Relaxed structures: amorphous Hf67Si27Ti6 oxide

A learned potential made each cell by melting and quenching, and DFT then relaxed it at 0 K.

A cell of the glass, with its volume free (Hf22O66Si9Ti2), relaxed in r2SCAN+rVV10:
99
Lattice="10.8158 0 0 0 10.8158 0 0 0 10.8158" pbc="T T T"
O 8.666 8.599 0.203
Hf 9.544 2.074 0.338
Hf 7.215 4.467 0.364
O 3.335 0.144 0.474
O 5.375 3.457 0.644
O 5.81 8.301 0.747
O 3.533 5.665 0.779
O 6.135 0.315 0.898
O 0.725 9.954 0.875
O 0.666 5.595 1.044
O 8.582 5.937 0.991
O 7.789 2.707 1.226
Si 0.947 7.175 1.449
Si 8.721 7.539 1.378
O 5.901 5.944 1.538
O 2.401 3.64 1.95
O 9.958 3.647 1.94
Si 3.369 0.565 2.057
O 10.249 1.201 2.101
O 10.227 7.478 2.058
Hf 6.297 1.737 2.205
Hf 4.232 4.253 2.173
Si 6.057 7.495 2.178
Si 0.416 10.731 2.238
O 4.246 1.909 2.396
O 1.798 0.861 2.535
O 7.621 7.849 2.532
Ti 9.966 5.328 2.555
Hf 0.828 2.82 2.744
O 1.941 7.309 2.732
O 3.85 10.131 2.906
O 6.157 3.811 3.142
O 5.019 7.708 3.356
O 10.718 9.816 3.443
O 0.636 4.978 3.616
O 6.625 0.753 3.826
O 8.921 5.689 3.95
O 3.667 4.815 4.152
Hf 2.138 6.048 4.346
Hf 3.812 8.965 4.506
O 0.755 2.495 4.638
Si 6.67 3.885 4.703
O 8.033 3.025 4.905
O 9.216 0.833 4.964
Ti 9.695 9.835 5.022
O 5.487 2.991 5.452
O 6.815 5.311 5.492
O 2.505 7.69 5.514
Hf 7.236 1.102 5.642
O 9.729 7.947 5.575
O 3.199 10.464 5.671
Hf 10.041 2.424 5.87
Hf 8.8 6.121 5.928
O 5.03 8.469 6.019
O 7.874 9.925 6.02
O 10.157 4.46 6.247
O 1.891 5.029 6.221
O 0.13 10.126 6.222
Hf 3.904 4.021 6.255
O 4.351 5.965 6.649
O 5.765 0.349 6.78
O 7.512 7.324 7
Si 0.558 5.052 7.179
Hf 6.453 9.151 7.243
Hf 3.783 0.467 7.325
O 3.124 2.466 7.344
O 8.309 2.194 7.362
O 10.676 6.495 7.407
Hf 0.004 8.523 7.365
O 0.185 2.093 7.514
Hf 3.57 7.721 7.508
Hf 6.2 5.818 7.627
O 5.183 3.989 7.82
O 8.034 4.825 7.755
O 1.794 8.559 8.243
O 4.38 9.572 8.226
Si 8.17 3.36 8.484
O 5.438 7.493 8.517
O 0.961 4.457 8.626
O 9.62 9.212 8.721
O 2.152 0.342 8.806
Hf 1.522 2.271 8.898
O 3.195 6.338 9.102
O 4.834 1.052 9.232
O 7.031 9.717 9.242
Hf 4.877 2.961 9.496
O 6.907 3.061 9.489
O 9.165 3.604 9.791
O 6.189 5.511 9.759
Si 8.573 9.725 9.845
O 2.968 3.512 9.914
Hf 2.014 9.583 10.178
Hf 1.998 5.259 10.3
Hf 5.187 10.145 10.34
O 8.964 0.374 10.359
O 3.725 8.638 10.427
Hf 4.786 6.84 10.487
O 0.642 2.24 10.663
O 1.362 7.641 10.783

A cell of the glass, with its volume free (Hf22O66Si9Ti2), relaxed in r2SCAN+rVV10:
99
Lattice="10.7566 0 0 0 10.7566 0 0 0 10.7566" pbc="T T T"
O 7.122 9.702 0.112
Hf 3.71 2.155 0.394
Hf 8.021 2.15 0.398
Hf 6.034 5.007 0.438
O 1.887 1.618 0.535
O 2.642 7.533 0.479
O 9.239 0.304 0.606
O 6.13 7.144 0.72
O 4.686 9.267 0.689
O 4.039 5.695 1.264
O 1.129 9.524 1.272
O 4.861 3.435 1.423
O 0.703 3.811 1.47
O 9.165 8.383 1.488
Hf 8.371 6.622 1.647
Hf 6.032 10.434 1.769
Hf 4.365 7.647 1.979
O 4.279 0.788 2.085
O 6.948 1.529 2.081
O 8.992 3.003 2.229
O 6.968 4.945 2.305
Hf 9.62 10.037 2.386
Si 10.291 4.027 2.516
O 9.806 5.567 2.454
Si 1.694 9.304 2.821
Hf 4.122 4.483 3.031
O 2.824 8.242 3.07
O 7.746 10.054 3.063
O 5.502 9.004 3.157
O 2.103 0.016 3.386
O 0.285 8.741 3.444
Si 3.489 0.866 3.498
O 7.632 7.186 3.493
O 3.085 2.477 3.594
Hf 7.315 2.832 3.58
O 4.893 6.289 3.554
O 10.058 0.29 4.089
O 0.07 3.673 4.06
O 5.615 3.817 4.187
Hf 6.662 5.704 4.402
O 2.715 4.916 4.475
Hf 7.056 8.837 4.562
O 8.189 4.342 4.704
O 4.354 0.402 4.773
O 7.544 1.745 5.171
Hf 1.926 3.022 5.19
Hf 0.006 7.884 5.284
O 9.929 6.144 5.521
O 8.884 8.611 5.527
Si 10.586 0.319 5.618
O 0.548 1.769 5.819
Hf 9.888 4.27 5.779
O 1.879 7.2 5.784
Si 2.493 5.709 5.942
O 6.494 7.086 5.873
O 0.855 9.806 5.922
O 6.697 9.859 6.284
O 1.262 4.625 6.382
Hf 4.779 10.367 6.591
O 9.4 0.235 6.749
O 3.114 2.516 6.668
O 3.895 5.65 6.723
O 3.938 8.636 6.742
Hf 7.925 1.484 7.069
O 8.94 3.227 7.322
O 2.831 0.084 7.403
O 10.748 8.026 7.422
Hf 8.532 8.253 7.548
Hf 2.052 8.845 7.475
O 5.906 1.408 7.636
Hf 5.539 6.356 7.702
O 6.938 5.013 7.779
Si 2.623 1.619 7.926
O 9.072 6.421 8.195
O 1.98 6.718 8.51
O 6.797 7.863 8.541
O 1.265 2.049 8.609
Ti 0.138 6.617 8.848
O 5.204 10.087 8.8
Hf 8.515 4.568 9.015
Si 5.371 0.91 9.096
O 3.851 1.67 9.108
O 9.114 9.318 9.102
O 0.012 4.847 9.226
O 4.39 7.492 9.209
O 7.928 0.911 9.3
O 1.791 9.342 9.396
O 4.951 5.197 9.479
Hf 3.161 5.901 10.025
Ti 5.646 8.507 9.969
Si 8.432 10.317 10.107
O 9.521 2.986 10.216
O 6.987 3.495 10.153
Hf 0.814 3.066 10.325
O 2.697 3.941 10.304
O 0.196 7.496 10.435
O 8.045 5.687 10.648
O 5.655 1.198 10.662
Si 1.44 8.529 10.736

A cell of the glass, with its volume free (Hf23O68Si9Ti2), relaxed in r2SCAN+rVV10:
102
Lattice="10.9535 0 0 0 10.9535 0 0 0 10.9535" pbc="T T T"
O 9.582 2.967 0.005
Hf 7.537 2.79 0.055
O 5.288 10.041 0.144
Hf 9.742 10.381 0.199
O 8.692 5.544 0.502
O 0.346 1.004 0.656
O 6.338 1.316 0.687
O 3.382 2.232 0.672
O 6.08 4.136 0.785
O 2.992 4.791 0.914
O 2.626 7.411 1.033
Hf 4.4 0.616 1.157
Hf 6.567 8.75 1.204
O 0.303 9.404 1.257
O 5.758 6.554 1.383
O 8.9 0.863 1.484
O 2.815 10.532 1.495
O 0.311 4.126 1.63
Ti 1.423 5.576 1.619
O 8.313 7.882 1.652
Si 8.932 6.435 1.881
Hf 10.066 2.545 2.038
O 7.879 3.038 2.154
O 10.509 6.554 2.262
Hf 4.034 7.142 2.379
O 4.964 8.795 2.478
Hf 1.256 10.687 2.536
Hf 6.438 4.65 2.744
Hf 7.255 1.088 2.759
O 7.485 10.009 2.871
O 5.143 0.953 3.034
O 8.062 5.642 3.027
O 2.016 6.373 3.211
O 0.164 1.304 3.329
O 9.879 8.888 3.704
O 4.844 5.741 3.758
O 1.585 9.112 3.793
O 9.819 3.506 3.918
Hf 0.332 7.458 3.948
Si 8.344 9.173 4.051
O 2.522 0.334 4.257
O 8.469 1.304 4.252
O 6.087 3.279 4.255
O 7.358 7.987 4.513
Hf 4.283 0.878 4.93
O 10.385 5.996 5.002
Hf 10.151 1.686 5.115
Si 9.822 4.541 5.179
Si 4.613 6.171 5.374
O 4.924 7.724 5.548
O 8.341 9.967 5.521
O 5.472 10.51 5.569
Hf 1.792 9.947 5.71
Si 5.639 3.51 5.811
O 3.112 5.949 5.912
O 0.892 7.994 5.877
O 4.181 2.687 6.007
O 0.066 3.557 5.952
O 0.076 10.911 6.007
O 5.549 5.079 6.145
Hf 6.518 8.873 6.125
O 8.609 4.294 6.212
O 3.115 0.346 6.75
O 9.201 1.569 6.942
O 6.454 2.732 6.948
Hf 1.951 6.988 7.141
O 2.78 8.889 7.253
Hf 9.253 10.462 7.319
Si 0.58 3.789 7.492
O 6.824 7.505 7.56
O 9.681 8.563 7.637
O 1.52 2.515 7.736
Hf 8.173 3.103 7.81
O 1.157 5.228 7.757
O 7.372 10.223 7.88
Hf 3.509 2.073 8.006
O 10.288 3.476 8.556
O 5.121 9.135 8.617
Ti 3.431 10.101 8.567
O 0.889 7.644 8.794
Si 5.883 7.707 8.826
Si 10.172 7.661 8.85
O 4.748 0.735 8.871
O 9.64 6.152 8.983
O 2.292 0.749 9.217
O 5.09 6.321 9.207
O 10.161 0.167 9.257
O 7.608 1.65 9.304
O 3.737 3.511 9.388
O 7.493 4.236 9.461
Hf 6.501 10.883 9.564
Hf 0.601 1.633 9.706
O 2.652 9.261 9.883
O 6.793 7.751 10.228
O 1.316 3.475 10.309
Hf 10.338 4.799 10.301
O 10.101 8.497 10.26
Hf 6.499 5.706 10.506
Si 2.914 3.545 10.806
Hf 1.261 8.21 10.81
O 0.7 6.173 10.921
O 7.809 10.02 10.89

A cell of the glass, with its volume free (Hf22O66Si9Ti2), relaxed in r2SCAN+rVV10:
99
Lattice="10.6754 0 0 0 10.6754 0 0 0 10.6754" pbc="T T T"
O 4.848 1.443 0.101
O 9.229 5.159 0.108
Hf 5.746 7.941 0.106
O 10.075 2.407 0.311
O 1.311 6.501 0.272
Si 0.729 3.355 0.463
O 4.031 4.006 0.707
O 6.925 3.763 0.753
O 1.731 2.064 0.872
O 9.47 7.659 0.885
Hf 0.29 0.473 1.133
O 8.951 10.266 1.082
O 4.543 9.005 1.248
O 5.767 5.953 1.333
Ti 10.607 6.1 1.413
Hf 3.621 2.163 1.496
O 0.61 4.366 1.718
O 6.98 8.385 1.689
Si 8.572 8.757 1.657
O 3.154 7.015 2.16
O 6.858 0.445 2.251
Hf 4.079 5.303 2.319
O 1.58 10.37 2.349
Hf 7.38 4.81 2.515
O 9.797 1.144 2.661
Hf 5.375 9.865 2.74
Si 8.399 0.247 2.76
O 8.955 6.017 2.785
O 4.044 0.751 2.903
O 3.403 3.41 3.054
O 0.564 6.917 3.066
O 8.47 3.395 3.214
O 8.776 9.317 3.216
O 5.681 5.014 3.695
O 1.292 1.99 3.937
Hf 2.363 7.52 3.856
O 3.845 8.989 4.024
Hf 2.406 0.278 4.131
O 3.025 5.592 4.177
O 8.182 0.979 4.285
Hf 9.859 2.425 4.281
O 0.211 4.298 4.604
Hf 9.98 6.119 4.558
Hf 2.233 3.684 4.743
O 1.41 9.291 4.775
O 6.145 10.175 4.813
O 5.808 7.367 5.01
O 8.251 5.411 5.307
Si 7.006 0.782 5.371
Ti 4.867 5.553 5.352
O 9.167 7.925 5.532
O 10.351 0.57 5.736
O 6.158 2.125 5.671
O 4.208 3.889 5.697
O 3.813 0.244 5.774
O 0.918 6.997 5.828
Hf 4.765 9.002 5.922
Hf 10.564 9.326 6.02
O 8.935 2.808 6.065
O 3.486 6.942 6.101
O 2.385 2.277 6.216
Hf 7.392 7.155 6.235
O 7.756 0.39 6.743
Hf 4.402 2.03 6.686
O 1.859 4.75 6.658
O 6.107 5.448 6.697
Si 2.089 6.358 6.796
Hf 7.84 4.251 7.068
O 6.522 8.731 7.159
Hf 9.52 1.476 7.535
O 3.817 8.952 7.643
O 8.429 6.091 7.751
O 1.218 9.417 7.795
O 9.486 9.909 7.948
O 5.506 0.895 8.131
Hf 1.871 3.223 8.069
O 0.647 1.691 8.211
O 3.793 3.009 8.402
O 9.259 3.49 8.373
O 2.071 6.552 8.379
Hf 7.229 10.143 8.532
Si 2.691 9.485 8.6
O 6.742 3.748 8.805
O 10.305 7.686 8.943
Si 10.618 9.231 8.925
O 3.107 0.285 9.143
O 8.207 1.202 9.241
Si 4.693 0.503 9.501
O 6.645 6.327 9.722
Hf 8.667 6.76 9.653
O 5.528 9.775 9.718
O 1.305 4.008 9.809
O 7.685 8.582 9.764
Si 2.497 6.929 9.915
O 2.526 8.555 9.903
Hf 8.332 3.065 10.09
O 4.056 6.448 10.099
Hf 5.527 4.733 10.161
O 0.364 10.086 10.169

A cell of the glass, with its volume free (Hf22O66Si9Ti2), relaxed in r2SCAN+rVV10:
99
Lattice="10.849 0 0 0 10.849 0 0 0 10.849" pbc="T T T"
O 2.041 6.406 0.144
O 4.004 10.779 0.071
O 2.042 3.413 0.231
O 7.111 7.081 0.185
O 4.632 2.246 0.394
O 4.219 5.416 0.365
Si 5.389 0.763 0.472
Hf 0.147 7.546 0.501
O 10.014 9.305 0.858
O 1.646 0.626 1.002
O 9.937 0.987 1.048
Hf 10.814 2.826 0.962
Hf 5.576 4.019 1.113
O 3.847 8.023 1.14
Ti 2.47 4.758 1.282
O 9.271 6.251 1.339
Hf 2.747 9.699 1.26
O 6.943 2.736 1.683
O 5.848 0.169 1.902
O 0.878 4.363 2.164
Hf 7.513 7.188 2.216
O 6.361 5.442 2.316
O 9.392 3.399 2.433
O 3.745 4.021 2.392
O 0.681 6.993 2.417
Hf 9.591 10.551 2.666
O 8.165 9.005 2.838
Si 8.001 2.603 2.89
O 1.339 9.268 2.941
Hf 10.221 5.406 3.149
O 3.657 10.393 3.059
O 8.238 1.034 3.227
Si 5.129 0.344 3.333
O 4.894 1.858 3.692
O 0.045 0.855 3.801
O 8.445 6.191 3.769
O 6.199 7.633 3.902
Si 1.303 7.735 3.852
O 2.924 7.345 4.044
O 7.418 3.417 4.169
O 2.114 1.961 4.352
Hf 3.629 3.26 4.389
Hf 6.716 5.208 4.433
O 5.869 10.204 4.404
Hf 1.867 10.729 4.372
O 0.335 6.562 4.625
Hf 4.461 8.556 4.626
O 10.437 4.105 4.762
O 9.555 9.793 4.788
O 4.76 4.955 4.873
Hf 7.641 9.212 4.903
Hf 0.286 2.303 5.326
O 1.263 8.773 5.278
O 2.245 4.579 5.374
O 3.477 10.244 5.508
O 4.071 2.486 6.202
Hf 3.573 5.91 6.236
O 4.656 7.584 6.25
O 1.132 0.468 6.288
Hf 0.401 5.265 6.281
O 7.138 5.334 6.334
O 7.837 7.831 6.251
O 9.674 1.651 6.536
O 7.848 10.436 6.649
Hf 9.905 10.452 6.75
O 1.728 6.731 6.944
Si 1.36 8.348 6.922
O 9.645 6.078 6.99
Si 8.088 6.436 7.002
O 0.436 3.449 7.233
Hf 3.053 0.119 7.435
O 10.783 8.799 7.494
Si 4.313 3.166 7.632
O 2.588 9.057 7.632
O 4.987 0.111 7.817
O 3.949 4.74 7.751
O 5.881 3.035 8.031
Hf 6.818 0.156 8.354
O 8.556 4.183 8.441
Hf 9.946 2.475 8.482
O 3.379 2.22 8.561
O 7.536 6.52 8.571
O 9.854 0.249 8.743
O 7.945 1.922 8.794
Si 7.196 3.375 8.879
O 6.909 9.131 9.024
O 1.922 0.178 9.164
O 4.447 7.373 9.514
Ti 6.302 7.598 9.474
O 10.169 6.747 9.768
O 0.457 1.967 9.94
O 6.781 4.213 10.237
Hf 8.691 5.582 10.183
O 6.542 0.569 10.294
Hf 2.706 1.616 10.345
Hf 0.141 10.712 10.397
O 9.804 3.907 10.547
Si 3.635 6.897 10.832
O 1.438 9.007 10.755

A cell of the glass, with its volume free (Hf23O68Si9Ti2), relaxed in r2SCAN+rVV10:
102
Lattice="11.0068 0 0 0 11.0068 0 0 0 11.0068" pbc="T T T"
Hf 1.486 7.651 0.068
O 6.957 3.792 0.182
O 4.449 7.942 0.241
O 10.917 9.253 0.236
O 0.686 1.359 0.314
Hf 7.995 2.127 0.307
O 2.769 3.14 0.294
O 8.148 0.207 0.719
O 4.75 5.388 0.803
Si 3.892 2.144 0.918
Hf 1.633 10.609 0.879
Hf 6.822 5.673 1.01
O 0.099 6.704 1.104
O 3.283 0.682 1.151
O 5.573 10.033 1.172
Si 9.809 5.777 1.259
Hf 1.008 3.555 1.484
O 2.449 8.688 1.507
O 10.169 4.319 1.832
O 8.521 6.392 2.116
O 8.264 9.206 2.059
O 7.169 1.921 2.218
O 4.471 2.871 2.228
O 5.96 7.16 2.222
Hf 4.419 8.6 2.271
O 2.269 4.759 2.393
Hf 7.001 10.863 2.536
O 6.359 4.615 2.732
Hf 4.155 5.086 2.732
O 0.824 10.489 2.651
O 0.888 2.292 3.005
Hf 7.531 7.893 3.321
O 3.625 6.939 3.519
Hf 6.063 2.833 3.634
O 5.959 9.297 3.626
O 3.374 10.078 3.643
Si 1.716 10.144 3.927
O 5.519 0.855 3.987
O 8.048 11.003 4.216
Si 0.537 1.806 4.481
O 4.559 4.044 4.621
O 1.348 8.743 4.6
O 9.973 1.569 4.69
O 1.374 0.41 4.912
O 8.808 7.823 4.901
O 7.606 2.603 5.089
Ti 4.689 10.607 5.101
Si 8.517 1.161 5.193
O 6.439 7.056 5.188
Hf 2.611 7.411 5.232
O 1.081 2.66 5.719
O 8.494 5.371 5.767
O 3.879 8.819 5.839
Si 7.946 6.881 5.861
O 3.713 0.644 6.119
O 1.113 6.712 6.342
Ti 8.158 3.845 6.608
Hf 4.339 4.366 6.59
O 4.029 6.339 6.577
O 5.979 10.013 6.604
O 8.278 0.805 6.763
Hf 5.439 8.001 6.786
Hf 1.982 1.373 6.954
O 6.246 4.093 7.096
O 9.715 3.273 7.152
O 2.892 3.285 7.306
O 7.504 7.329 7.382
O 1.019 10.726 7.557
Si 0.593 6.41 7.81
Hf 6.851 0.33 8.028
O 5.359 1.901 8.086
O 10.005 6.122 8.121
O 1.075 4.912 8.199
O 8.144 4.497 8.576
O 0.585 2.323 8.735
O 1.011 7.597 8.847
O 5.097 7.906 8.768
Hf 10.213 4.138 8.93
Hf 0.333 9.562 8.935
O 2.88 1.533 9.049
O 4.323 4.457 9.019
Hf 6.314 3.703 9.197
Hf 8.312 6.795 9.212
O 9.493 8.46 9.245
O 4.923 10.719 9.238
Si 4.426 1.238 9.255
Hf 2.303 3.713 9.347
O 7.348 1.866 9.446
O 7.423 10.075 9.428
O 10.119 0.114 9.602
O 6.445 5.82 9.859
Si 10.838 1.515 9.958
Hf 4.41 6.327 10.02
O 1.987 9.612 10.095
O 9.67 2.612 10.344
O 2.486 6.055 10.316
Hf 5.746 9.215 10.328
O 0.624 4.153 10.514
O 4.955 2.009 10.642
O 9.077 5.623 10.776
O 7.439 7.945 10.792
Hf 8.906 9.487 10.995
